Relaxed structures from a DFT study of an O vacancy near the interface of amorphous Al2O3 on amorphous SiO2

They can include metastable forms and reference structures, such as a clean host or a free molecule. Learned potentials proposed many of the starting structures, and made any amorphous part.

A periodic cell (Al52O147Si35, charge +1, net moment 1 μB), relaxed in r2SCAN:
234
Lattice="11 0 0 0 11 0 0 0 24.3453" pbc="T T T"
Al 2.409 8.428 0.007
Al 5.381 1.016 0.108
Al 2.51 2.905 0.105
O 2.902 6.346 0.179
Si 7.152 7.424 0.241
O 4.211 8.723 0.337
O 1.048 1.965 0.366
O 4.075 2.146 0.489
Si 8.936 5.174 0.451
Al 6.034 4.814 0.575
O 2.395 10.321 0.57
Al 0.883 0.227 0.738
Al 10.535 2.832 0.872
O 9.474 1.549 1.215
O 7.684 4.367 1.171
O 6.088 6.553 1.17
Al 9.887 7.767 1.202
O 8.127 8.325 1.229
Al 3.851 10.046 1.569
O 5.178 0.198 1.72
O 2.635 3.689 1.742
O 9.572 6.063 1.701
O 1.879 8.017 1.655
Al 2.398 6.341 1.904
O 5.454 4.083 2.047
Al 4.176 2.945 2.154
O 10.922 3.579 2.436
O 0.651 10.875 2.499
Al 8.525 1.299 2.594
O 10.551 8.519 2.586
Al 7.467 9.105 2.804
Al 1.293 9.197 2.847
O 7.537 10.85 2.804
Al 5.446 6.791 2.894
Al 7.138 4.123 3.011
O 1.222 5.573 2.975
O 5.869 8.463 2.982
O 7.095 2.283 3.132
Al 10.316 5.166 3.07
O 3.1 9.88 3.15
Al 5.943 0.867 3.249
Al 1.542 3.719 3.167
O 3.698 6.474 3.155
O 4.392 1.973 3.609
O 8.753 4.42 3.736
Al 0.317 0.861 3.909
O 6.311 5.585 3.907
O 9.63 1.42 3.996
O 1.565 2.071 4.006
O 8.453 8.386 4.066
Al 10.246 7.966 4.301
O 2.824 4.078 4.375
O 10.254 6.231 4.494
O 1.018 8.534 4.477
Al 3.015 5.771 4.724
Al 3.892 10.286 4.658
O 5.574 10.841 4.678
Al 3.144 2.358 4.976
O 0.271 10.861 5.423
Al 9.407 2.403 5.451
Al 9.151 5.125 5.455
O 3.025 0.545 5.571
O 10.674 3.611 5.612
O 3.555 8.806 5.596
Al 6.184 5.904 5.727
Al 7.794 8.162 5.705
O 4.357 5.734 5.827
O 7.949 6.37 5.886
Al 1.882 8.332 5.947
O 8.275 3.594 6.085
O 1.945 6.578 6.104
O 6.058 7.709 6.116
O 7.97 9.967 6.115
O 9.945 8.401 6.166
Al 6.508 10.995 6.231
Al 9.703 10.376 6.399
Al 1.629 0.149 6.536
O 9.558 1.176 6.703
O 6.544 1.599 6.735
O 3.422 3.012 6.682
Al 4.701 8.492 6.881
O 6.041 4.557 7.002
Al 7.046 3.144 7.194
O 9.937 5.528 7.182
O 5.577 9.961 7.242
Al 10.745 3.993 7.323
Al 4.296 4.554 7.256
O 1.677 9.527 7.327
Al 10.038 7.226 7.53
O 1.276 1.411 7.698
O 1.397 4.258 7.777
Al 1.85 5.949 7.813
O 10.064 10.376 8.185
Al 10.555 1.164 8.291
Al 2.447 2.831 8.25
O 3.522 5.868 8.34
O 0.591 7.105 8.427
O 10.012 2.882 8.525
O 3.95 8.745 8.505
O 8.788 7.966 8.583
O 7.275 3.278 9.004
O 4.19 3.6 8.968
Al 2.398 9.393 9.001
Al 5.64 9.641 8.983
Al 7.484 6.904 9.232
Al 8.838 9.633 9.224
O 7.282 10.439 9.267
O 5.008 0.164 9.687
O 6.147 8.031 9.687
Al 8.846 3.063 9.836
Al 5.736 3.68 9.842
O 1.863 2.735 9.949
O 2.434 10.86 9.975
O 10.895 0.917 10.176
Al 3.655 5.374 10.16
O 1.727 5.48 10.188
Al 0.707 6.929 10.233
O 1.882 8.275 10.35
Al 6.614 0.7 10.42
O 5.531 5.304 10.428
O 8.405 1.431 10.604
Al 1.611 1.239 10.84
O 9.792 4.043 10.932
O 9.323 9.921 10.858
O 7.748 6.704 11.001
O 5.912 2.412 11.1
O 3.963 6.907 11.141
O 10.284 7.272 11.078
Al 4.014 10.836 11.103
Si 9.657 0.433 11.154
Al 5.825 6.996 11.232
Al 1.465 3.964 11.28
O 3.28 4.151 11.683
Si 2.913 8.028 11.664
O 3.694 9.359 11.935
O 5.886 10.926 11.881
Si 8.998 7.09 12.019
O 3.097 1.015 12.054
O 0.895 2.332 12.216
O 7.626 3.925 12.189
Si 9.194 4.311 12.432
Si 6.422 2.973 12.605
O 0.861 4.962 12.604
O 9.974 0.73 12.691
O 1.951 7.397 12.777
O 6.015 7.726 12.81
O 9.224 5.804 12.975
O 8.557 8.268 13.027
Si 10.732 2.024 13.349
O 5.302 3.889 13.312
Si 3.684 4.045 13.277
Si 6.123 0.237 13.46
O 6.893 1.687 13.467
O 9.75 3.274 13.51
Si 1.604 5.997 13.57
Si 3.249 1.121 13.698
Si 7.106 8.4 13.783
O 3.114 2.703 14.008
O 3.046 5.329 14.028
O 4.68 0.516 14.123
O 6.901 10.007 14.096
O 2.149 0.215 14.436
O 0.64 6.416 14.765
O 0.113 1.659 14.855
O 7.125 7.728 15.248
Si 1.08 0.604 15.601
O 0.299 10.328 16.149
Si 10.97 6.52 16.215
O 9.792 5.429 16.439
O 10.325 7.987 16.456
O 1.846 1.324 16.797
Si 6.897 7.847 16.845
O 5.412 7.304 17.194
O 1.152 6.276 17.275
Si 10.7 9.328 17.274
O 7.115 9.423 17.296
O 8.166 1.194 17.601
O 7.804 6.73 17.582
O 1.723 3.74 17.671
Si 8.846 5.517 17.765
O 3.212 8.315 17.895
O 8.194 4.017 17.96
O 9.468 9.999 18.048
Si 1.882 2.213 18.128
Si 7.98 10.596 18.077
Si 1.887 5.237 18.248
O 3.445 5.686 18.246
Si 4.24 7.112 18.261
O 0.723 8.965 18.454
Si 8.018 2.523 18.594
O 3.313 1.994 18.855
O 9.777 6.051 18.986
Si 2.225 8.981 18.981
O 0.757 1.687 19.198
O 6.53 2.286 19.227
O 2.652 10.498 19.228
O 7.302 10.77 19.552
O 1.152 5.235 19.703
O 4.753 7.269 19.811
Si 3.347 0.767 19.917
O 9.066 2.432 19.855
O 4.85 0.395 20.238
Si 6.349 0.953 20.153
Si 10.707 5.731 20.274
O 2.368 8.102 20.334
Si 0.808 1.363 20.807
Si 3.707 7.517 21.034
O 9.773 4.697 21.085
O 2.393 1.184 21.186
Si 9.613 3.128 21.229
O 10.972 0.08 21.302
O 0.019 6.846 21.365
O 0.103 2.587 21.583
O 6.654 1.359 21.659
O 3.416 6.197 21.904
O 4.333 8.632 22.028
O 9.9 8.95 22.162
O 8.607 2.839 22.458
Si 0.027 7.862 22.601
Si 10.101 10.494 22.555
O 8.677 0.223 22.75
Si 7.738 1.527 22.826
O 1.528 8.385 22.899
O 2.518 4.072 23.224
Si 3.462 5.366 23.285
Si 5.083 9.157 23.324
O 5.157 10.729 23.355
O 6.493 8.369 23.498
O 4.991 4.91 23.595
O 8.04 6.236 23.899
O 10.539 7.311 24.049
O 10.823 10.492 23.989
O 6.903 1.763 24.189
O 10.043 4.199 24.251

A periodic cell (Al52O147Si35, charge +2), relaxed in r2SCAN:
234
Lattice="11 0 0 0 11 0 0 0 24.3453" pbc="T T T"
Al 2.376 8.35 0.013
Al 5.351 1.005 0.087
Al 2.473 2.893 0.119
O 2.87 6.316 0.194
Si 7.104 7.372 0.223
O 4.173 8.7 0.325
O 1.027 1.94 0.383
O 4.041 2.133 0.487
Si 8.906 5.131 0.461
Al 6.003 4.763 0.559
O 2.326 10.266 0.562
Al 0.831 0.197 0.708
Al 10.516 2.796 0.878
O 9.447 1.515 1.187
O 7.654 4.325 1.19
O 6.044 6.501 1.158
Al 9.833 7.71 1.195
O 8.078 8.269 1.216
Al 3.791 10.028 1.535
O 5.116 0.179 1.697
O 9.522 6.008 1.735
O 1.837 7.952 1.669
O 2.596 3.66 1.784
Al 2.351 6.275 1.922
O 5.412 4.056 2.047
Al 4.142 2.906 2.157
Al 8.48 1.243 2.544
O 10.882 3.513 2.47
O 0.591 10.843 2.473
O 10.497 8.493 2.56
Al 7.411 9.054 2.775
Al 1.236 9.168 2.81
O 7.491 10.799 2.765
Al 5.4 6.732 2.872
Al 7.08 4.069 3.002
O 1.19 5.509 3.027
O 5.824 8.398 2.982
O 7.056 2.235 3.078
Al 10.28 5.095 3.089
O 3.03 9.86 3.119
Al 5.904 0.831 3.201
Al 1.503 3.659 3.224
O 3.659 6.404 3.172
O 4.363 1.946 3.626
O 8.682 4.308 3.829
Al 0.274 0.824 3.881
O 6.264 5.545 3.916
O 9.577 1.355 3.963
O 1.561 1.995 4.018
O 8.4 8.345 4.046
Al 10.19 7.946 4.265
O 2.787 4.014 4.465
O 10.167 6.214 4.458
O 0.953 8.514 4.456
Al 3.831 10.262 4.606
O 5.516 10.747 4.57
Al 2.985 5.719 4.74
Al 3.13 2.309 5.007
Al 9.372 2.392 5.376
Al 9.091 5.163 5.446
O 0.227 10.805 5.396
O 10.718 3.535 5.515
O 3.015 0.514 5.603
O 3.514 8.784 5.561
Al 6.115 5.88 5.723
Al 7.758 8.133 5.687
O 4.304 5.747 5.893
O 7.87 6.342 5.914
Al 1.85 8.277 5.895
O 1.844 6.529 6.035
Al 6.501 10.991 6.046
O 7.921 9.935 6.069
O 6.657 1.655 6.216
O 6.033 7.714 6.168
O 9.85 8.367 6.166
Al 9.646 10.348 6.349
O 8.497 3.629 6.355
Al 1.585 0.057 6.495
O 9.518 1.146 6.662
Al 4.692 8.575 6.833
O 3.38 3.004 6.871
O 6.003 4.433 6.907
Al 7.047 3.046 7.088
O 9.943 5.568 7.119
O 5.51 10.107 7.146
Al 10.499 3.918 7.228
O 1.658 9.445 7.311
Al 4.271 4.584 7.355
Al 9.934 7.237 7.557
O 1.179 1.285 7.668
Al 1.62 5.884 7.695
O 1.158 4.202 7.752
Al 2.114 2.759 8.127
O 9.986 10.297 8.149
Al 10.469 1.069 8.258
O 3.255 5.839 8.313
O 0.479 7.088 8.46
O 4.019 8.795 8.472
O 10.041 2.791 8.558
O 8.639 7.893 8.633
O 7.288 2.841 8.878
Al 5.642 9.862 8.881
Al 2.431 9.326 8.959
O 7.282 10.646 9.146
O 4.493 4.039 9.201
Al 8.723 9.637 9.197
O 6.89 5.416 9.491
Al 7.398 7.018 9.587
O 5.01 0.323 9.688
Al 6.126 3.909 9.729
Al 8.862 2.993 9.814
O 6.178 8.34 9.771
O 1.95 2.685 9.897
O 2.465 10.747 9.994
Al 3.462 5.249 10.077
O 10.908 0.803 10.159
Al 0.645 6.908 10.249
O 1.614 5.42 10.253
O 2.007 8.117 10.277
Al 6.639 0.912 10.371
O 8.458 1.454 10.708
Al 1.629 1.172 10.796
O 9.197 9.907 10.845
O 9.631 4.135 10.883
O 6.058 2.67 11.084
O 4.23 6.672 11.052
O 10.282 7.394 11.142
Al 4.077 10.797 11.082
Si 9.664 0.382 11.175
Al 1.432 3.921 11.326
O 7.652 7.178 11.318
Si 3.083 7.793 11.498
Al 5.781 7.895 11.483
O 4.105 9.059 11.566
O 3.229 4.143 11.699
O 5.955 0.053 11.873
O 3.053 0.82 12.093
O 0.886 2.322 12.132
Si 9.052 7.288 12.195
O 7.561 4.227 12.389
Si 9.168 4.42 12.433
Si 6.418 3.165 12.644
O 0.83 4.943 12.649
O 10.056 0.662 12.699
O 2.151 7.3 12.694
O 9.316 5.907 12.991
O 6.071 8.212 13.129
Si 10.736 2.026 13.305
Si 3.632 4.029 13.298
O 5.237 4.003 13.331
O 8.745 8.422 13.3
O 9.724 3.258 13.388
Si 6.206 0.384 13.472
O 6.863 1.872 13.489
Si 1.598 5.99 13.589
Si 3.263 1.043 13.729
O 3.119 2.633 13.955
Si 7.305 8.706 14.036
O 4.72 0.47 14.107
O 2.977 5.262 14.106
O 7.162 10.336 14.196
O 2.172 0.166 14.505
O 0.641 6.558 14.726
O 0.192 1.736 14.799
O 7.269 7.98 15.452
Si 1.07 0.643 15.616
Si 10.957 6.59 16.198
O 0.192 10.433 16.157
O 9.749 5.522 16.403
O 10.331 8.056 16.47
O 1.849 1.347 16.807
Si 6.908 7.927 17.025
O 1.135 6.271 17.238
O 5.428 7.307 17.225
Si 10.671 9.4 17.297
O 7.031 9.482 17.549
O 8.148 1.231 17.67
O 1.639 3.737 17.685
O 7.821 6.785 17.709
Si 8.851 5.545 17.774
O 8.192 4.048 17.937
O 3.18 8.262 17.873
O 9.438 10.022 18.108
Si 1.838 2.219 18.154
Si 1.872 5.239 18.225
O 3.442 5.645 18.176
Si 7.97 10.661 18.219
Si 4.221 7.076 18.251
O 0.735 9.05 18.438
Si 8 2.582 18.628
O 3.26 2.036 18.905
O 9.819 5.99 18.99
Si 2.239 8.994 18.955
O 2.748 10.493 19.148
O 0.709 1.642 19.192
O 6.51 2.372 19.264
O 1.204 5.282 19.71
O 7.352 10.899 19.711
O 4.699 7.217 19.812
Si 3.335 0.768 19.918
O 9.046 2.505 19.89
Si 6.329 1.065 20.226
O 4.846 0.466 20.274
Si 10.745 5.728 20.288
O 2.345 8.138 20.327
Si 0.753 1.291 20.796
Si 3.66 7.508 21.029
O 2.332 1.079 21.178
O 9.862 4.698 21.157
O 10.871 0.023 21.25
Si 9.628 3.135 21.275
O 0.006 6.893 21.334
O 0.092 2.518 21.608
O 6.571 1.52 21.733
O 3.358 6.201 21.921
O 4.3 8.622 22.013
O 9.806 8.918 22.21
O 8.625 2.851 22.514
Si 10.009 10.478 22.53
Si 10.968 7.85 22.612
O 8.587 0.222 22.713
Si 7.709 1.564 22.863
O 1.465 8.371 22.925
O 2.47 4.059 23.239
Si 3.424 5.345 23.283
Si 5.052 9.132 23.311
O 5.155 10.703 23.349
O 6.449 8.317 23.483
O 4.951 4.877 23.587
O 7.998 6.175 23.902
O 10.756 10.518 23.947
O 10.488 7.244 24.047
O 6.884 1.763 24.246
O 10.041 4.181 24.283

A periodic cell (Al52O147Si35, charge -2), relaxed in r2SCAN:
234
Lattice="11 0 0 0 11 0 0 0 24.3453" pbc="T T T"
Al 5.439 0.999 0.129
Al 2.509 2.792 0.102
Al 2.221 8.828 0.089
O 0.957 1.982 0.261
Si 7.104 7.412 0.308
O 4.041 8.994 0.258
O 3.121 6.014 0.369
O 4.096 2.072 0.474
Si 8.886 5.192 0.488
Al 6.001 4.84 0.684
Al 0.355 0.359 0.894
Al 10.572 2.933 0.857
O 1.81 10.313 0.863
O 8.192 8.364 1.125
O 7.676 4.364 1.225
Al 9.936 7.766 1.151
O 9.674 1.501 1.284
O 6.149 6.533 1.319
O 1.974 7.976 1.615
O 5.317 0.236 1.736
O 9.605 6.081 1.683
O 2.584 3.501 1.755
Al 4.492 9.682 1.905
Al 2.542 6.381 1.962
O 5.43 3.988 2.064
Al 4.153 2.856 2.175
O 10.946 3.677 2.414
O 10.644 8.586 2.449
O 5.867 8.693 2.413
Al 8.602 1.363 2.648
Al 7.572 9.216 2.631
Al 1.415 9.408 2.635
O 0.434 10.986 2.679
O 7.626 10.926 2.778
Al 7.107 4.146 3.095
Al 10.337 5.229 3.106
O 1.367 5.591 3.093
O 7.156 2.317 3.161
Al 1.566 3.695 3.205
O 3.791 6.591 3.232
Al 5.567 6.962 3.238
O 3.281 9.88 3.155
Al 5.986 0.923 3.313
O 4.434 1.939 3.652
O 8.77 4.502 3.747
O 8.532 8.495 3.903
O 1.603 2.072 4.045
O 6.315 5.48 3.996
Al 0.291 0.95 4.083
O 9.609 1.523 4.074
Al 10.358 8.136 4.22
O 2.896 4.045 4.341
O 1.12 8.72 4.339
O 10.193 6.391 4.411
Al 2.937 5.777 4.664
O 5.609 10.802 4.664
O 5.993 7.83 4.765
Al 3.916 10.245 4.785
Al 3.174 2.352 5.014
Al 8.985 5.351 5.405
Al 7.591 8.278 5.395
Al 9.373 2.497 5.52
O 10.787 3.518 5.537
O 3.023 0.54 5.638
O 0.254 10.976 5.561
O 3.579 8.798 5.731
O 4.232 5.651 5.805
Al 6.011 6.143 5.892
Al 1.856 8.427 5.889
O 7.856 6.619 5.979
O 1.87 6.658 6.033
O 8.007 9.971 6.008
O 8.276 3.741 6.106
O 10.177 8.537 6.114
Al 6.517 10.948 6.247
Al 9.707 10.429 6.45
O 6.533 1.608 6.585
Al 1.622 0.204 6.658
O 3.41 2.991 6.72
O 9.434 1.262 6.772
O 10.038 5.65 6.92
O 5.995 4.577 7.008
Al 4.777 8.172 7.005
Al 6.992 3.156 7.141
Al 10.818 4.105 7.159
O 5.706 9.743 7.185
Al 4.261 4.573 7.262
Al 10.077 7.321 7.428
O 1.678 9.557 7.369
O 1.433 4.346 7.729
Al 1.863 6.039 7.726
O 1.199 1.505 7.754
O 10.032 10.471 8.215
Al 2.399 2.887 8.267
Al 10.414 1.358 8.357
O 9.988 3.177 8.428
O 3.484 5.904 8.354
O 0.579 7.091 8.431
O 8.887 7.949 8.593
O 3.992 8.794 8.624
O 7.229 3.194 8.948
O 4.141 3.646 9.006
Al 2.415 9.398 9.017
Al 5.705 9.523 8.971
Al 7.718 6.731 9.29
Al 8.898 9.602 9.258
O 7.316 10.347 9.292
Al 8.772 4.181 9.365
O 5.059 0.105 9.656
O 6.277 7.896 9.668
Al 5.735 3.632 9.835
O 1.833 2.777 9.962
O 2.399 10.892 9.959
Al 3.668 5.363 10.146
O 10.786 1.032 10.19
Al 0.692 6.915 10.226
O 1.73 5.485 10.272
O 1.871 8.26 10.359
Al 6.649 0.622 10.454
O 5.551 5.258 10.45
Al 1.538 1.259 10.8
O 8.248 1.204 10.929
O 9.703 4.148 10.899
O 9.492 9.842 10.861
Al 4.006 10.834 11.049
O 5.855 2.398 11.125
O 7.799 6.722 11.126
O 4.002 6.905 11.123
Si 9.607 0.396 11.204
Al 5.887 6.964 11.204
O 10.351 7.231 11.216
Al 1.47 3.98 11.318
Si 2.935 8.01 11.639
O 3.278 4.135 11.731
O 3.656 9.371 11.917
O 5.799 10.891 11.899
O 3.091 1.015 12.023
Si 9.049 7.053 12.131
O 0.908 2.349 12.219
O 7.539 3.974 12.298
Si 9.124 4.282 12.402
Si 6.388 2.934 12.609
O 10.13 0.61 12.726
O 0.885 4.929 12.697
O 2.038 7.37 12.812
O 6.017 7.706 12.82
O 9.242 5.742 13.069
O 8.587 8.226 13.158
Si 10.739 1.995 13.318
Si 3.669 3.991 13.313
O 9.693 3.187 13.427
O 5.269 3.811 13.388
Si 6.063 0.206 13.46
O 6.823 1.652 13.51
Si 1.662 5.984 13.595
Si 3.213 1.077 13.655
Si 7.089 8.381 13.801
O 3.067 2.647 14.034
O 3.071 5.281 14.103
O 6.863 9.986 14.112
O 4.617 0.454 14.152
O 2.078 0.159 14.355
O 0.737 6.462 14.817
O 0.129 1.72 14.864
O 7.062 7.729 15.298
Si 1.065 0.6 15.538
Si 0.05 6.51 16.246
O 0.232 10.38 16.162
O 9.852 5.435 16.45
O 10.421 7.975 16.539
O 1.942 1.249 16.716
Si 6.903 7.81 16.891
O 1.185 6.189 17.342
O 5.463 7.183 17.307
Si 10.732 9.356 17.306
O 7.104 9.387 17.381
O 8.22 1.154 17.59
O 7.884 6.734 17.606
O 1.657 3.619 17.705
Si 8.905 5.501 17.767
O 8.242 3.999 17.902
O 3.181 8.076 17.878
Si 1.883 2.077 18.078
O 9.47 9.943 18.109
Si 7.993 10.575 18.114
Si 1.895 5.108 18.284
O 3.477 5.493 18.28
Si 4.25 6.936 18.315
Si 8.059 2.512 18.542
O 0.802 9.076 18.472
O 3.289 1.921 18.87
O 9.809 5.963 19.037
Si 2.308 8.889 18.954
O 0.76 1.404 19.069
O 6.543 2.308 19.113
O 2.976 10.335 19.083
O 7.312 10.828 19.582
O 1.176 5.122 19.743
O 9.085 2.437 19.82
Si 3.393 0.655 19.881
O 4.713 7.133 19.871
Si 6.378 1.052 20.144
O 4.897 0.489 20.329
Si 10.743 5.642 20.328
O 2.376 8.062 20.345
Si 0.784 1.214 20.703
O 2.332 0.88 21.102
Si 3.696 7.479 21.107
Si 9.732 3.037 21.202
O 9.791 4.628 21.16
O 10.759 0.124 21.273
O 0.292 2.61 21.328
O 0.117 6.771 21.38
O 6.72 1.645 21.58
O 4.347 8.695 21.956
O 3.436 6.213 22.05
O 9.94 8.87 22.051
O 8.943 2.505 22.498
Si 9.922 10.414 22.492
Si 0.087 7.843 22.578
O 8.395 10.955 22.567
Si 7.761 1.429 22.782
O 1.557 8.447 22.898
O 2.675 3.932 23.183
Si 5.041 9.221 23.289
O 5.303 10.776 23.265
Si 3.588 5.247 23.365
O 5.164 4.859 23.549
O 6.349 8.304 23.578
O 8.015 6.256 23.926
O 10.584 7.293 24.001
O 10.533 10.53 23.953
O 6.997 1.706 24.168
O 9.962 4.22 24.219

A periodic cell (Al52O147Si35, charge +2), relaxed in HSE06:
234
Lattice="11 0 0 0 11 0 0 0 24.3453" pbc="T T T"
Al 2.396 8.423 0.012
Al 5.39 1.035 0.095
Al 2.519 2.913 0.112
O 2.905 6.352 0.193
Si 7.148 7.447 0.257
O 4.19 8.747 0.34
O 1.053 1.983 0.38
O 4.089 2.164 0.5
Si 8.937 5.197 0.466
Al 6.042 4.845 0.591
O 2.348 10.323 0.578
Al 0.844 0.246 0.737
Al 10.545 2.854 0.88
O 9.516 1.552 1.245
O 7.686 4.394 1.194
O 6.088 6.58 1.192
Al 9.889 7.781 1.194
O 8.129 8.336 1.248
Al 3.822 10.092 1.536
O 5.176 0.213 1.715
O 9.585 6.079 1.715
O 1.879 8.015 1.667
O 2.645 3.699 1.753
Al 2.412 6.349 1.914
O 5.463 4.108 2.066
Al 4.19 2.962 2.155
O 10.936 3.608 2.445
O 0.644 10.894 2.507
Al 8.527 1.308 2.591
O 10.553 8.531 2.579
Al 7.477 9.119 2.81
Al 1.296 9.22 2.829
O 7.535 10.864 2.806
Al 5.461 6.797 2.91
Al 7.144 4.137 3.012
O 1.251 5.588 3.02
O 7.102 2.295 3.132
Al 10.329 5.186 3.084
O 5.904 8.454 3.062
O 3.105 9.909 3.133
Al 5.947 0.881 3.232
Al 1.555 3.731 3.171
O 3.715 6.479 3.163
O 4.391 1.984 3.609
O 8.761 4.435 3.744
Al 0.309 0.885 3.903
O 6.329 5.597 3.933
O 9.622 1.436 4.006
O 1.549 2.096 4.038
O 8.472 8.428 4.083
Al 10.252 7.986 4.286
O 2.834 4.076 4.389
O 10.249 6.252 4.519
O 1.013 8.565 4.469
Al 3.9 10.322 4.63
Al 3.025 5.769 4.707
O 5.581 10.888 4.688
Al 3.148 2.369 4.976
Al 9.381 2.442 5.434
O 0.266 10.881 5.42
Al 9.135 5.133 5.45
O 3.028 0.561 5.567
O 10.615 3.678 5.632
O 3.568 8.836 5.571
Al 6.184 5.924 5.736
Al 7.793 8.192 5.702
O 4.369 5.715 5.821
O 7.952 6.4 5.92
Al 1.899 8.352 5.917
O 8.218 3.611 6.061
O 1.963 6.601 6.089
O 7.958 9.995 6.138
Al 6.501 0.044 6.24
O 6.073 7.713 6.206
O 9.938 8.425 6.167
Al 9.7 10.418 6.355
Al 1.63 0.156 6.519
O 9.551 1.213 6.686
O 3.44 3.027 6.703
O 6.53 1.624 6.828
Al 4.695 8.539 6.86
O 6.065 4.644 7.102
Al 7.037 3.183 7.221
O 5.56 10.004 7.237
Al 10.714 4.015 7.343
Al 4.301 4.574 7.266
O 9.851 5.525 7.264
O 1.693 9.532 7.314
Al 10.054 7.228 7.481
O 1.278 1.421 7.679
O 1.376 4.271 7.758
Al 1.85 5.957 7.779
O 10.071 10.399 8.137
Al 2.425 2.843 8.233
Al 10.562 1.185 8.26
O 3.507 5.879 8.33
O 0.58 7.094 8.41
O 10.005 2.885 8.53
O 8.757 7.964 8.544
O 3.96 8.763 8.497
O 7.302 3.357 9.027
O 4.187 3.642 9.002
Al 2.395 9.389 8.992
Al 5.587 9.677 8.968
Al 8.848 9.697 9.156
O 7.253 10.393 9.282
Al 7.525 7.181 9.434
O 4.996 0.179 9.704
O 6.085 8.029 9.723
Al 8.851 3.031 9.849
O 1.869 2.721 9.937
Al 5.743 3.678 9.861
O 2.429 10.841 9.978
O 10.894 0.912 10.144
Al 3.636 5.324 10.125
O 1.718 5.448 10.178
Al 0.71 6.896 10.219
O 1.879 8.248 10.322
Al 6.602 0.681 10.444
O 5.564 5.327 10.382
O 8.4 1.392 10.573
Al 1.612 1.226 10.83
O 9.344 9.899 10.793
O 9.763 4.024 10.942
O 7.779 6.628 11.012
O 10.272 7.239 11.05
Si 9.668 0.41 11.121
O 5.937 2.405 11.102
O 3.927 6.848 11.144
Al 4.002 10.816 11.116
Al 1.478 3.939 11.285
Al 5.741 6.936 11.277
Si 2.89 7.995 11.646
O 3.292 4.128 11.673
O 3.712 9.303 11.888
O 5.867 10.91 11.888
O 3.081 0.978 12.065
Si 9.039 7.05 12.052
O 0.889 2.305 12.197
O 7.621 3.915 12.235
Si 9.195 4.271 12.453
Si 6.423 2.95 12.627
O 0.866 4.934 12.599
O 9.976 0.695 12.655
O 1.921 7.374 12.751
O 6.029 7.671 12.81
O 9.248 5.768 12.992
O 8.55 8.237 13.009
Si 10.736 1.978 13.337
O 5.295 3.869 13.306
Si 3.679 4.024 13.275
Si 6.112 0.21 13.47
O 6.886 1.656 13.47
O 9.755 3.225 13.507
Si 1.598 5.975 13.568
Si 3.241 1.097 13.71
Si 7.105 8.364 13.791
O 3.111 2.683 13.994
O 3.047 5.318 14.007
O 4.674 0.495 14.127
O 6.892 9.969 14.072
O 2.155 0.187 14.447
O 0.107 1.598 14.831
O 0.636 6.4 14.753
O 7.124 7.7 15.247
Si 1.082 0.574 15.611
Si 10.98 6.5 16.216
O 0.316 10.299 16.164
O 9.8 5.413 16.427
O 10.344 7.968 16.455
O 1.838 1.334 16.778
Si 6.902 7.825 16.851
O 5.417 7.294 17.197
O 1.173 6.25 17.25
Si 10.713 9.3 17.288
O 7.134 9.4 17.281
O 8.175 1.168 17.586
O 7.806 6.699 17.566
O 1.727 3.73 17.682
Si 8.849 5.489 17.751
O 8.2 3.99 17.928
O 3.223 8.298 17.904
O 9.477 9.975 18.046
Si 1.886 2.203 18.123
Si 7.99 10.575 18.069
Si 1.897 5.227 18.248
O 3.455 5.673 18.246
Si 4.249 7.096 18.268
O 0.735 8.936 18.462
Si 8.025 2.501 18.572
O 3.32 1.978 18.834
O 9.775 6.026 18.969
Si 2.238 8.969 18.986
O 0.768 1.664 19.186
O 6.54 2.266 19.205
O 2.654 10.489 19.212
O 7.302 10.752 19.535
O 1.155 5.251 19.693
O 9.074 2.425 19.829
O 4.765 7.248 19.815
Si 3.352 0.756 19.898
Si 6.351 0.937 20.13
O 4.853 0.383 20.215
Si 10.704 5.726 20.261
O 2.394 8.108 20.346
Si 0.818 1.351 20.794
Si 3.728 7.511 21.038
O 9.782 4.685 21.069
O 2.403 1.177 21.167
Si 9.62 3.117 21.201
O 10.988 0.074 21.309
O 0.001 6.843 21.354
O 6.651 1.342 21.639
O 0.109 2.579 21.555
O 3.432 6.202 21.92
O 4.357 8.623 22.031
O 9.9 8.949 22.157
O 8.616 2.824 22.429
Si 10.101 10.49 22.545
Si 0.013 7.851 22.594
O 8.678 0.217 22.729
Si 7.741 1.519 22.794
O 1.509 8.366 22.914
O 2.529 4.083 23.24
Si 3.47 5.375 23.297
Si 5.073 9.172 23.329
O 5.117 10.744 23.366
O 6.489 8.406 23.535
O 4.995 4.925 23.621
O 8.023 6.248 23.924
O 10.509 7.3 24.039
O 10.8 10.494 23.991
O 6.92 1.753 24.167
O 10.025 4.207 24.266
